Relaxed structures: R-3m YOF(0001) on P-31m CaSb2O6(11-20)

7 cells of YOF(0001) on 2 of CaSb2O6(11-20), with [5-4-10] along [0001]; the film is strained by +4.9% and −0.4% in the plane and −1.8% along its normal. The learned potential PET-MAD placed the film on the substrate, for up to three pairs of terminations. DFT then relaxed up to 6 Å on each side of the interface, with the rest of the substrate held and the rest of the film rigid, and the same atoms of each slab alone.

The interface (14 Ca, 42 F, 126 O, 28 Sb and 42 Y atoms), relaxed in r2SCAN+rVV10:
252
Lattice="-9.9787 0 0 -4.9894 -9.0983 0 0 0 50.4" pbc="T T F"
O -13.563 -7.45 7.164
O -8.573 -7.45 7.164
O -8.573 -1.652 7.161
O -3.583 -1.652 7.161
O -8.768 -4.55 7.394
O -3.779 -4.55 7.394
Sb -12.777 -6.087 8.149
Sb -7.787 -6.087 8.149
Sb -7.786 -3.013 8.148
Sb -2.797 -3.013 8.148
Ca -9.835 -0.002 8.124
Ca -4.846 -0.002 8.124
O -11.533 -4.551 8.609
O -6.543 -4.551 8.609
O -11.445 -7.344 9.07
O -6.456 -7.344 9.07
O -6.455 -1.757 9.07
O -1.466 -1.757 9.07
O -8.653 -6.196 9.912
O -3.663 -6.196 9.912
O -8.654 -2.902 9.91
O -3.664 -2.902 9.91
O -8.58 0 10.089
O -3.59 0 10.089
Sb -12.468 -7.576 10.768
Sb -7.479 -7.576 10.768
Ca -10.066 -4.55 10.773
Ca -5.077 -4.55 10.773
Sb -7.48 -1.524 10.767
Sb -2.491 -1.524 10.767
O -6.377 -0.001 11.44
O -1.387 -0.001 11.44
O -11.38 -6.225 11.747
O -6.391 -6.225 11.747
O -11.382 -2.876 11.746
O -6.393 -2.876 11.746
O -13.565 -7.425 12.44
O -8.575 -7.425 12.44
O -8.575 -1.674 12.44
O -3.586 -1.674 12.44
O -8.575 -4.549 12.712
O -3.586 -4.549 12.712
Sb -12.473 -6.065 13.406
Sb -7.484 -6.065 13.406
Sb -7.484 -3.033 13.406
Sb -2.495 -3.033 13.406
Ca -4.989 0 13.406
Ca 0 0 13.406
O -11.382 -4.549 14.1
O -6.393 -4.549 14.1
O -11.382 -7.425 14.372
O -6.393 -7.425 14.372
O -6.393 -1.674 14.372
O -1.403 -1.674 14.372
O -8.575 -6.223 15.066
O -3.586 -6.223 15.066
O -8.575 -2.876 15.066
O -3.586 -2.876 15.066
O -8.575 0 15.339
O -3.586 0 15.339
Sb -12.473 -7.582 16.033
Sb -7.484 -7.582 16.033
Ca -9.979 -4.549 16.033
Ca -4.989 -4.549 16.033
Sb -7.484 -1.516 16.033
Sb -2.495 -1.516 16.033
O -6.393 0 16.727
O -1.403 0 16.727
O -11.382 -6.223 16.999
O -6.393 -6.223 16.999
O -11.382 -2.876 16.999
O -6.393 -2.876 16.999
O -13.565 -7.425 17.693
O -8.575 -7.425 17.693
O -8.575 -1.674 17.693
O -3.586 -1.674 17.693
O -8.575 -4.549 17.965
O -3.586 -4.549 17.965
Sb -12.473 -6.065 18.659
Sb -7.484 -6.065 18.659
Sb -7.484 -3.033 18.659
Sb -2.495 -3.033 18.659
Ca -4.989 0 18.659
Ca 0 0 18.659
O -11.382 -4.549 19.353
O -6.393 -4.549 19.353
O -11.417 -7.437 19.626
O -6.387 -7.414 19.628
O -6.402 -1.671 19.626
O -1.407 -1.672 19.617
O -8.546 -6.213 20.35
O -3.623 -6.222 20.298
O -8.576 -2.882 20.311
O -3.581 -2.865 20.323
O -8.564 -9.072 20.602
O -8.607 -0.007 20.605
Sb -12.53 -7.567 21.283
Sb -7.451 -7.57 21.305
Ca -9.938 -4.543 21.326
Ca -4.978 -4.53 21.277
Sb -7.497 -1.527 21.285
Sb -2.492 -1.504 21.278
O -11.42 -9.079 21.94
O -1.368 -0.004 21.937
O -11.412 -6.188 22.183
O -6.264 -6.298 22.308
O -11.341 -2.818 22.279
O -6.339 -2.839 22.259
O -8.586 -1.723 22.922
O -8.474 -7.474 23.02
O -13.588 -7.401 22.983
O -3.547 -1.601 22.953
O -8.314 -4.63 23.1
O -3.543 -4.491 23.171
Ca -10.162 -9.072 23.804
Sb -12.456 -6.006 23.875
Sb -7.44 -3.034 23.925
Sb -2.448 -2.941 23.946
Ca -0.099 -0.113 23.864
Sb -7.325 -6.161 23.985
O -11.486 -4.491 24.716
O -11.426 -7.261 24.824
O -6.512 -1.686 24.889
O -6.584 -4.553 24.967
O -6.393 -7.422 25.138
O -1.566 -1.664 25.091
F -8.992 -3.093 25.168
F -3.98 -2.86 25.206
F -8.809 -6.054 25.336
F -3.651 -5.951 25.621
F -8.952 -0.425 25.875
F -9.956 -8.73 26.07
Y -10.736 -6.564 26.881
Y -10.258 -2.446 26.967
Y -6.721 -1.026 27.036
Y -4.613 -7.637 27.075
Y -7.527 -5.055 27.174
Y -4.052 -3.822 27.197
Y -3.079 -0.009 27.2
F -9.695 -4.641 27.313
O -12.391 -8.007 27.547
O -5.392 -5.57 27.64
O -11.978 -3.772 27.561
O -7.859 -2.831 27.581
O -4.581 -1.699 27.638
O -0.966 -0.291 27.613
O -8.629 -7.026 27.686
O -10.978 -6.315 29.184
O -4.59 -7.658 29.307
O -10.22 -2.427 29.261
O -6.716 -1.041 29.346
O -8.14 -9.071 29.383
O -7.481 -5.037 29.394
O -3.98 -3.825 29.421
Y -12.39 -8.016 29.828
Y -11.689 -4.157 29.755
Y -8.107 -2.838 29.834
Y -8.871 -6.796 29.884
Y -5.331 -5.546 29.91
Y -4.607 -1.635 29.893
Y -0.97 -0.341 29.876
F -10.286 -8.443 30.878
F -6.737 -7.24 30.873
F -13.111 -5.943 30.859
F -9.629 -4.613 30.863
F -6.055 -3.276 30.9
F -2.412 -2.073 30.857
F -8.866 -0.707 30.886
F -12.48 -8.051 32.231
F -8.916 -6.751 32.231
F -5.353 -5.451 32.231
F -11.768 -4.152 32.231
F -8.204 -2.852 32.231
F -4.64 -1.552 32.231
F -1.076 -0.252 32.231
Y -10.341 -8.483 33.247
Y -6.777 -7.184 33.247
Y -13.192 -5.884 33.247
Y -9.628 -4.584 33.247
Y -6.064 -3.284 33.247
Y -2.501 -1.985 33.247
Y -8.915 -0.685 33.247
O -8.184 -8.925 33.775
O -4.62 -7.625 33.775
O -11.035 -6.326 33.775
O -7.471 -5.026 33.775
O -3.908 -3.726 33.775
O -10.323 -2.426 33.775
O -6.759 -1.127 33.775
O -10.347 -8.48 35.492
O -6.783 -7.18 35.492
O -13.198 -5.881 35.492
O -9.634 -4.581 35.492
O -6.071 -3.281 35.492
O -2.507 -1.981 35.492
O -8.922 -0.682 35.492
Y -8.191 -8.924 36.02
Y -4.627 -7.624 36.02
Y -11.042 -6.324 36.02
Y -7.479 -5.024 36.02
Y -3.915 -3.725 36.02
Y -10.329 -2.425 36.02
Y -6.766 -1.125 36.02
F -12.466 -8.055 37.036
F -8.903 -6.755 37.036
F -5.339 -5.455 37.036
F -11.754 -4.155 37.036
F -8.19 -2.855 37.036
F -4.626 -1.556 37.036
F -1.062 -0.256 37.036
F -8.204 -8.917 38.394
F -4.64 -7.618 38.394
F -11.055 -6.318 38.394
F -7.491 -5.018 38.394
F -3.927 -3.718 38.394
F -10.342 -2.419 38.394
F -6.778 -1.119 38.394
Y -12.5 -8.031 39.421
Y -8.936 -6.731 39.421
Y -5.372 -5.432 39.421
Y -11.787 -4.132 39.421
Y -8.223 -2.832 39.421
Y -4.659 -1.532 39.421
Y -1.095 -0.233 39.421
O -10.34 -8.475 39.956
O -6.776 -7.175 39.956
O -13.191 -5.876 39.956
O -9.627 -4.576 39.956
O -6.063 -3.276 39.956
O -2.499 -1.976 39.956
O -8.914 -0.677 39.956
O -12.528 -8.013 41.637
O -8.964 -6.713 41.637
O -5.4 -5.413 41.637
O -11.815 -4.113 41.637
O -8.252 -2.814 41.637
O -4.688 -1.514 41.637
O -1.124 -0.214 41.637
Y -10.362 -8.465 42.179
Y -6.798 -7.165 42.179
Y -3.234 -5.866 42.179
Y -9.649 -4.566 42.179
Y -6.085 -3.266 42.179
Y -2.521 -1.966 42.179
Y -8.936 -0.666 42.179
F -8.266 -8.859 43.201
F -4.702 -7.559 43.201
F -11.117 -6.26 43.201
F -7.553 -4.96 43.201
F -3.989 -3.66 43.201
F -10.404 -2.36 43.201
F -6.84 -1.061 43.201

The strained slab of R-3m YOF(0001) alone (42 F, 42 O and 42 Y atoms), relaxed in r2SCAN+rVV10:
126
Lattice="-9.9787 0 0 -4.9894 -9.0983 0 0 0 30.24" pbc="T T F"
F -10.231 -8.572 6.569
F -6.667 -7.275 6.568
F -13.082 -5.97 6.569
F -9.518 -4.671 6.569
F -5.955 -3.373 6.568
F -2.39 -2.073 6.568
F -8.806 -0.771 6.569
Y -8.134 -8.956 7.593
Y -4.571 -7.657 7.593
Y -10.986 -6.356 7.593
Y -7.422 -5.056 7.593
Y -3.858 -3.758 7.592
Y -10.273 -2.457 7.593
Y -6.709 -1.157 7.593
O -12.384 -8.112 8.129
O -8.82 -6.812 8.128
O -5.257 -5.514 8.128
O -11.671 -4.213 8.129
O -8.108 -2.913 8.128
O -4.544 -1.614 8.129
O -0.98 -0.315 8.129
O -8.157 -8.948 9.811
O -4.593 -7.649 9.811
O -11.008 -6.348 9.811
O -7.444 -5.048 9.811
O -3.881 -3.749 9.811
O -10.295 -2.449 9.811
O -6.731 -1.149 9.811
Y -12.412 -8.095 10.346
Y -8.848 -6.795 10.346
Y -5.285 -5.496 10.346
Y -11.7 -4.196 10.346
Y -8.136 -2.896 10.346
Y -4.572 -1.596 10.346
Y -1.008 -0.297 10.346
F -10.291 -8.509 11.364
F -6.727 -7.21 11.364
F -13.142 -5.91 11.364
F -9.578 -4.61 11.364
F -6.015 -3.31 11.364
F -2.451 -2.011 11.364
F -8.866 -0.711 11.364
F -12.479 -8.05 12.731
F -8.915 -6.75 12.731
F -5.351 -5.45 12.731
F -11.766 -4.151 12.731
F -8.202 -2.851 12.731
F -4.638 -1.551 12.731
F -1.074 -0.251 12.731
Y -10.339 -8.482 13.746
Y -6.775 -7.183 13.746
Y -13.19 -5.883 13.746
Y -9.626 -4.583 13.746
Y -6.063 -3.283 13.746
Y -2.499 -1.984 13.746
Y -8.914 -0.684 13.746
O -8.182 -8.924 14.274
O -4.619 -7.624 14.274
O -11.034 -6.325 14.274
O -7.47 -5.025 14.274
O -3.906 -3.725 14.274
O -10.321 -2.425 14.274
O -6.757 -1.126 14.274
O -10.345 -8.479 15.991
O -6.782 -7.179 15.991
O -13.196 -5.879 15.991
O -9.633 -4.58 15.991
O -6.069 -3.28 15.991
O -2.505 -1.98 15.991
O -8.92 -0.68 15.991
Y -8.189 -8.923 16.52
Y -4.626 -7.623 16.52
Y -11.04 -6.323 16.52
Y -7.477 -5.023 16.52
Y -3.913 -3.724 16.52
Y -10.328 -2.424 16.52
Y -6.764 -1.124 16.52
F -12.465 -8.053 17.535
F -8.901 -6.754 17.535
F -5.337 -5.454 17.535
F -11.752 -4.154 17.535
F -8.188 -2.854 17.535
F -4.624 -1.555 17.535
F -1.06 -0.255 17.535
F -8.202 -8.916 18.893
F -4.638 -7.617 18.893
F -11.053 -6.317 18.893
F -7.489 -5.017 18.893
F -3.925 -3.717 18.893
F -10.34 -2.417 18.893
F -6.776 -1.118 18.893
Y -12.498 -8.03 19.921
Y -8.934 -6.73 19.921
Y -5.37 -5.431 19.921
Y -11.785 -4.131 19.921
Y -8.221 -2.831 19.921
Y -4.657 -1.531 19.921
Y -1.094 -0.232 19.921
O -10.338 -8.474 20.456
O -6.774 -7.174 20.456
O -13.189 -5.874 20.456
O -9.625 -4.575 20.456
O -6.061 -3.275 20.456
O -2.497 -1.975 20.456
O -8.912 -0.675 20.456
O -12.526 -8.012 22.136
O -8.962 -6.712 22.136
O -5.399 -5.412 22.136
O -11.813 -4.112 22.136
O -8.25 -2.813 22.136
O -4.686 -1.513 22.136
O -1.122 -0.213 22.136
Y -10.36 -8.464 22.679
Y -6.796 -7.164 22.679
Y -3.232 -5.864 22.679
Y -9.647 -4.565 22.679
Y -6.083 -3.265 22.679
Y -2.52 -1.965 22.679
Y -8.934 -0.665 22.679
F -8.264 -8.858 23.7
F -4.7 -7.558 23.7
F -11.115 -6.259 23.7
F -7.551 -4.959 23.7
F -3.988 -3.659 23.7
F -10.402 -2.359 23.7
F -6.839 -1.06 23.7
